Relaxed structures from a DFT study of these cases:
- the reaction Zr(py)* + pyridine(g) → Zr(py)2* (py = pyridine) at a top Zr atom (originally bonded to 6 F) on β-ZrF4(-111)
- the reaction Zr(py)2* + 4 F* → Zr vacancy + ZrF4(py)2(g) (py = pyridine) at a top Zr atom (originally bonded to 6 F) on β-ZrF4(-111)
- the reaction Zr* + 4 F* → Zr vacancy + ZrF4(g) at a top Zr atom (originally bonded to 6 F) on β-ZrF4(-111)
- the reaction Zr* + 4 F* + 2 pyridine(g) → Zr vacancy + ZrF4(py)2(g) (py = pyridine) at a top Zr atom (originally bonded to 6 F) on β-ZrF4(-111)
- the etch reaction ZrF4(s) + 2 pyridine(g) → ZrF4(py)2(g) (py = pyridine) of bulk ZrF4 (C2/c)
- a top Zr atom (originally bonded to 6 F) carrying 1 py (py = pyridine) on β-ZrF4(-111)
- a top Zr atom (originally bonded to 6 F) carrying 2 py (py = pyridine) on β-ZrF4(-111)

They can include metastable forms and reference structures, such as a clean host or a free molecule. Learned potentials proposed many of the starting structures, and made any amorphous part.

A slab (C10F108H10N2Zr27), relaxed in r2SCAN+rVV10 with the first 40 atoms held:
157
Lattice="12.5928 0 0 -5.6259 14.2797 0 0 0 30" pbc="T T F"
F 6.562 5.092 6
F 6.148 13.282 6.018
F -0.37 8.184 6.238
F 1.135 10.67 6.421
F 6.27 8.835 6.526
F -0.159 4.394 6.559
F 0.443 13.901 6.705
F 3.51 0.959 6.776
F 0.489 1.557 6.794
F 4.364 11.042 6.801
F -3.847 11.376 6.829
F 8.179 2.036 6.931
F 2.119 6.652 6.933
F -2.265 6.295 7.135
F 5.268 2.695 7.272
Zr 12.093 0.12 7.498
Zr 0.02 9.569 7.461
F -1.667 10.677 7.642
F 10.385 1.208 7.726
Zr 5.885 4.556 7.659
F 4.163 5.598 7.713
Zr 5.387 9.849 7.846
Zr 4.942 0.502 7.925
Zr -1.109 5.087 8.024
F 9.955 3.728 8.215
F 3.912 8.376 8.154
F -2.123 13.208 8.306
F -4.617 13.315 8.34
F 6.993 10.913 8.529
F 7.528 3.866 8.616
F 1.436 8.527 8.563
Zr -3.421 11.593 8.655
F 5.202 13.104 8.728
Zr 8.681 2.07 8.759
F 0.542 6.084 8.799
Zr 2.582 6.747 8.757
F -1.248 8.412 8.835
F 6.688 1.378 8.873
F 6.454 6.139 8.859
F 0.396 10.797 9.154
F 6.259 8.596 9.347
F -0.302 3.626 9.4
F -3.404 9.602 9.402
F 8.797 0.089 9.455
F -0.132 0.986 9.475
F 3.987 1.569 9.53
F 4.382 10.833 9.526
F 0.048 13.418 9.461
F 5.031 3.973 9.557
F 2.647 4.773 9.628
F -1.973 6.08 9.754
F 4.324 6.81 10.09
F 10.354 2.131 10.157
F 8.277 7.278 10.156
F -1.775 11.541 10.171
F 2.134 12.144 10.172
Zr -2.42 7.991 10.416
Zr 4.058 12.693 10.374
F 1.697 2.566 10.498
F -4.29 12.007 10.604
Zr 3.627 3.167 10.741
Zr 6.226 7.153 10.741
F 7.951 2.65 10.804
F 1.865 7.252 10.816
Zr 0.12 11.922 10.829
Zr -0.337 2.308 11.008
F -0.482 7.909 11.142
F 5.937 12.683 11.116
F 6.743 5.176 11.243
F 0.805 9.961 11.434
F 5.603 2.793 11.639
F 5.658 8.998 11.626
F -0.841 4.265 11.723
F -0.533 13.783 11.829
F 0.185 0.42 11.865
F -2.54 9.351 11.854
F 3.762 14.085 11.89
F 3.603 4.694 12.025
F 3.968 11.334 11.984
F 3.489 1.7 12.144
F 9.211 4.344 12.131
F -2.515 6.719 12.131
F 3.125 8.937 12.186
F -3.153 13.599 12.266
F 7.465 7.373 12.421
F 10.767 1.983 12.491
Zr 7.284 3.628 12.476
F 5.013 6.722 12.488
Zr 1.079 8.204 12.485
F -1.016 11.41 12.528
F 1.42 12.173 12.476
Zr 7.535 12.735 12.495
F 0.77 2.62 12.813
F -3.776 11.15 13.075
F -0.099 6.552 13.189
F 6.272 11.144 13.158
Zr -1.747 5.159 13.328
Zr 4.694 9.761 13.279
F 8.119 2.016 13.416
F 2.374 6.794 13.416
Zr 4.041 0.054 13.497
F -0.721 8.907 13.577
F 5.519 13.549 13.645
F 5.521 4.174 13.665
Zr 9.896 0.751 13.875
F 7.731 5.178 13.859
F 1.587 9.733 13.913
Zr 4.005 5.616 14.003
Zr -2.121 10.384 13.999
F 2.589 4.089 14.14
F 9.091 8.746 14.156
F 6.457 8.875 14.238
F 2.837 13.537 14.249
F 2.378 1.089 14.314
F 4.978 1.502 14.323
F -4.758 13.192 14.315
F 0.217 13.408 14.347
F 10.044 3.74 14.397
F -0.119 4.369 14.36
Zr 7.729 7.222 14.513
F 4.038 8.416 14.513
F 3.623 11.071 14.476
Zr 1.573 11.824 14.534
F -2.171 12.638 14.455
F 9.77 6.368 14.625
F 11.814 1.619 14.697
F 5.825 6.432 14.852
Zr 1.066 2.615 14.978
F -0.26 10.994 14.958
F 9.497 1.1 15.71
F 3.504 5.846 15.814
F -2.593 10.385 15.837
F 2.442 2.944 16.284
F 7.886 7.369 16.391
F 1.863 12.004 16.393
H 11.516 0.49 16.594
N 0.97 0.752 16.557
H 10.742 2.575 16.622
H 3.023 0.852 16.705
N -0.084 3.635 16.781
C 12.463 0.06 16.881
C 2.156 0.246 16.932
H 1.579 4.838 17.044
C 11.213 3.441 17.061
C 0.53 4.72 17.287
C 6.88 13.116 17.527
C -3.339 13.298 17.555
H 5.954 12.602 17.747
C 10.481 4.328 17.834
C -4.481 12.566 17.843
H -2.353 12.919 17.785
H 9.433 4.13 18.015
C -0.141 5.654 18.055
C -1.489 5.465 18.325
H -4.408 11.587 18.3
H 0.394 6.522 18.418
H -2.046 6.195 18.899

A slab (C10F108H10N2Zr27), relaxed in r2SCAN+rVV10 with the first 40 atoms held:
157
Lattice="12.5928 0 0 -5.6259 14.2797 0 0 0 30" pbc="T T F"
F 6.562 5.092 6
F 6.148 13.282 6.018
F -0.37 8.184 6.238
F 1.135 10.67 6.421
F 6.27 8.835 6.526
F -0.159 4.394 6.559
F 0.443 13.901 6.705
F 3.51 0.959 6.776
F 0.489 1.557 6.794
F 4.364 11.042 6.801
F -3.847 11.376 6.829
F 8.179 2.036 6.931
F 2.119 6.652 6.933
F -2.265 6.295 7.135
F 5.268 2.695 7.272
Zr 12.093 0.12 7.498
Zr 0.02 9.569 7.461
F -1.667 10.677 7.642
F 10.385 1.208 7.726
Zr 5.885 4.556 7.659
F 4.163 5.598 7.713
Zr 5.387 9.849 7.846
Zr 4.942 0.502 7.925
Zr -1.109 5.087 8.024
F 9.955 3.728 8.215
F 3.912 8.376 8.154
F -2.123 13.208 8.306
F -4.617 13.315 8.34
F 6.993 10.913 8.529
F 7.528 3.866 8.616
F 1.436 8.527 8.563
Zr -3.421 11.593 8.655
F 5.202 13.104 8.728
Zr 8.681 2.07 8.759
F 0.542 6.084 8.799
Zr 2.582 6.747 8.757
F -1.248 8.412 8.835
F 6.688 1.378 8.873
F 6.454 6.139 8.859
F 0.396 10.797 9.154
F 6.261 8.592 9.346
F -0.298 3.625 9.391
F -3.406 9.605 9.403
F 0.064 13.402 9.435
F 8.799 0.088 9.46
F -0.135 0.992 9.469
F 3.999 1.591 9.534
F 4.389 10.83 9.533
F 5.021 4.002 9.562
F 2.646 4.789 9.658
F -1.971 6.083 9.751
F 4.327 6.81 10.081
F 10.354 2.139 10.153
F 8.28 7.276 10.15
F -1.767 11.54 10.168
F 2.145 12.133 10.181
Zr -2.42 7.994 10.42
Zr 4.067 12.693 10.382
F 1.699 2.569 10.486
F -4.273 12.027 10.615
Zr 6.238 7.136 10.73
F 7.936 2.635 10.817
Zr 3.622 3.188 10.753
F 1.864 7.257 10.812
Zr 0.129 11.918 10.822
Zr -0.331 2.313 11.006
F -0.482 7.92 11.132
F 5.951 12.668 11.102
F 6.786 5.167 11.246
F 0.797 9.966 11.441
F 5.582 2.843 11.635
F 5.649 8.976 11.621
F -0.835 4.262 11.71
F 0.19 0.419 11.846
F -0.5 13.787 11.784
F -2.544 9.364 11.852
F 3.782 14.078 11.892
F 3.986 11.322 12.005
F 3.474 1.694 12.132
F 9.214 4.321 12.142
F 3.505 4.64 12.13
F -2.523 6.718 12.122
F 3.122 8.934 12.188
F -3.129 13.624 12.275
F 5.027 6.666 12.446
F 7.462 7.384 12.423
F 10.774 1.991 12.48
Zr 7.286 3.608 12.496
Zr 1.07 8.2 12.483
F -1.024 11.445 12.527
F 1.425 12.163 12.484
Zr 7.533 12.747 12.5
F 0.819 2.6 12.819
F 6.295 11.122 13.136
F -3.766 11.187 13.101
F -0.122 6.582 13.18
Zr -1.746 5.144 13.331
Zr 4.711 9.734 13.274
Zr 4.093 0.055 13.45
F 8.169 2.017 13.427
F 2.33 6.75 13.405
F -0.721 8.928 13.566
F 5.543 13.498 13.607
F 5.489 4.206 13.694
Zr 9.959 0.742 13.893
F 7.736 5.163 13.863
F 1.597 9.716 13.923
F 5.267 1.491 14.009
Zr 4.016 5.701 14.031
Zr -2.108 10.403 13.998
F 9.104 8.768 14.159
F 6.455 8.886 14.246
F 2.582 4.069 14.342
F -0.102 4.38 14.274
F -4.722 13.299 14.292
F 2.894 13.494 14.265
F 10.071 3.74 14.422
F 4.074 8.234 14.4
F 0.242 13.392 14.358
F 2.61 1.194 14.451
Zr 7.763 7.226 14.508
F 3.652 10.986 14.517
Zr 1.601 11.812 14.538
F -2.142 12.683 14.464
F 11.886 1.535 14.605
F 9.765 6.379 14.617
F 5.862 6.437 14.844
F -0.246 10.995 14.95
Zr 1.07 2.645 14.991
H 4.318 2.643 15.391
F 9.553 1.101 15.71
F -2.602 10.444 15.828
F 3.577 5.878 15.861
H 2.85 0.107 16.386
C 4.065 2.883 16.412
F 7.867 7.411 16.381
F 1.865 11.99 16.401
F 0.119 3.382 16.482
N 0.918 0.799 16.577
N 2.76 2.946 16.713
C -3.74 14.189 16.827
H 11.55 1.336 16.942
H 6.1 3.045 17.033
C 12.31 0.595 17.141
C 5.064 3.117 17.34
C -3.933 13.054 17.593
H -3.119 12.352 17.715
C 6.408 13.767 17.923
C 2.418 3.251 17.973
C 7.407 12.828 18.141
H 1.358 3.293 18.178
H 5.414 13.645 18.333
C 4.707 3.45 18.637
H 7.213 11.939 18.728
C 3.358 3.515 18.954
H 5.463 3.657 19.384
H 3.025 3.773 19.95

A slab (C10F108H10N2Zr27), relaxed in r2SCAN+rVV10 with the first 40 atoms held:
157
Lattice="12.5928 0 0 -5.6259 14.2797 0 0 0 30" pbc="T T F"
F 6.562 5.092 6
F 6.148 13.282 6.018
F -0.37 8.184 6.238
F 1.135 10.67 6.421
F 6.27 8.835 6.526
F -0.159 4.394 6.559
F 0.443 13.901 6.705
F 3.51 0.959 6.776
F 0.489 1.557 6.794
F 4.364 11.042 6.801
F -3.847 11.376 6.829
F 8.179 2.036 6.931
F 2.119 6.652 6.933
F -2.265 6.295 7.135
F 5.268 2.695 7.272
Zr 12.093 0.12 7.498
Zr 0.02 9.569 7.461
F -1.667 10.677 7.642
F 10.385 1.208 7.726
Zr 5.885 4.556 7.659
F 4.163 5.598 7.713
Zr 5.387 9.849 7.846
Zr 4.942 0.502 7.925
Zr -1.109 5.087 8.024
F 9.955 3.728 8.215
F 3.912 8.376 8.154
F -2.123 13.208 8.306
F -4.617 13.315 8.34
F 6.993 10.913 8.529
F 7.528 3.866 8.616
F 1.436 8.527 8.563
Zr -3.421 11.593 8.655
F 5.202 13.104 8.728
Zr 8.681 2.07 8.759
F 0.542 6.084 8.799
Zr 2.582 6.747 8.757
F -1.248 8.412 8.835
F 6.688 1.378 8.873
F 6.454 6.139 8.859
F 0.396 10.797 9.154
F -0.248 3.581 9.328
F 6.253 8.583 9.362
F -3.435 9.602 9.358
F 8.809 0.079 9.454
F -0.112 0.957 9.463
F 4.369 10.797 9.522
F 0.039 13.422 9.472
F 4.074 1.635 9.601
F 5.052 4.01 9.607
F 2.684 4.811 9.733
F -1.957 6.094 9.767
F 4.31 6.807 10.107
F 8.281 7.251 10.102
F 10.385 2.127 10.199
F -1.775 11.54 10.175
F 2.124 12.136 10.178
Zr 4.061 12.66 10.339
Zr -2.465 8.024 10.377
F 1.779 2.548 10.516
F -4.283 12.004 10.607
F 7.93 2.591 10.715
Zr 6.237 7.081 10.742
F 1.831 7.254 10.816
Zr 0.112 11.931 10.838
Zr 3.696 3.241 10.864
Zr -0.288 2.304 10.951
F -0.53 7.867 11.126
F 5.956 12.684 11.073
F 6.826 5.182 11.231
F 0.714 9.958 11.436
F -0.834 4.244 11.634
F 5.476 8.909 11.595
F 9.265 4.53 11.718
F -2.511 9.417 11.789
F 0.295 0.439 11.854
F 5.59 3.099 11.889
F -0.489 13.79 11.87
F 3.817 13.958 11.868
F 3.968 11.298 11.978
F -2.631 6.865 12.138
F 3.614 1.684 12.228
F 3.01 8.953 12.212
F 3.357 4.589 12.328
F -3.138 13.555 12.293
F 7.438 7.61 12.363
Zr 7.542 3.55 12.527
F 5.062 6.556 12.514
Zr 0.989 8.19 12.467
F 1.434 12.12 12.489
Zr 7.52 12.734 12.498
F 10.96 1.906 12.566
F -1.031 11.449 12.56
F 0.84 2.764 12.737
F 8.331 1.602 12.938
Zr -1.936 5.181 13.115
F -0.258 6.447 13.138
F -3.795 11.137 13.066
F 6.265 11.083 13.054
Zr 4.665 9.749 13.231
Zr 4.019 0.013 13.53
F 2.139 6.802 13.468
F 5.604 13.489 13.546
F 7.607 5.406 13.601
F -0.773 8.868 13.576
Zr 9.89 0.645 13.82
F 9.488 3.685 13.904
F 1.505 9.704 13.945
Zr -2.147 10.382 13.991
F 9.102 8.74 14.105
F 2.128 1.093 14.181
F 6.861 3.055 14.216
Zr 3.919 5.907 14.194
F -0.61 4.132 14.278
F 6.387 8.932 14.269
F 0.238 13.39 14.334
F 2.912 13.402 14.286
F 4.034 8.203 14.357
F -4.764 13.103 14.351
Zr 7.69 7.278 14.469
F 3.588 10.938 14.505
Zr 1.537 11.768 14.544
F -2.204 12.631 14.504
F 4.668 4.217 14.567
F 9.706 6.275 14.585
F 2.092 4.274 14.66
F 4.604 1.294 14.793
Zr 0.94 2.669 14.778
F 11.943 1.431 14.857
F 5.834 6.507 14.981
F -0.31 10.983 14.982
F 9.477 1.188 15.596
F -2.645 10.366 15.821
F 3.292 6.205 15.986
F 7.969 7.434 16.336
H 1.463 0.093 16.429
F 1.834 11.943 16.405
N 2.273 2 16.557
N -0.036 3.698 16.676
H 3.261 3.81 16.737
H 1.36 5.235 16.652
H 11.023 2.31 16.785
C 2.241 0.696 16.887
C 0.389 4.927 17.02
C 3.249 2.774 17.051
C -1.245 3.293 17.098
C 3.187 0.124 17.715
C 10.516 4.107 17.847
C -0.39 5.795 17.764
C 4.235 2.268 17.88
H -2.492 13.345 17.929
H -0.013 6.783 17.989
H 9.539 3.742 18.133
C 4.21 0.923 18.211
H 5.025 2.925 18.219
C -1.654 5.388 18.17
H -2.303 6.066 18.711
H 4.986 0.493 18.832
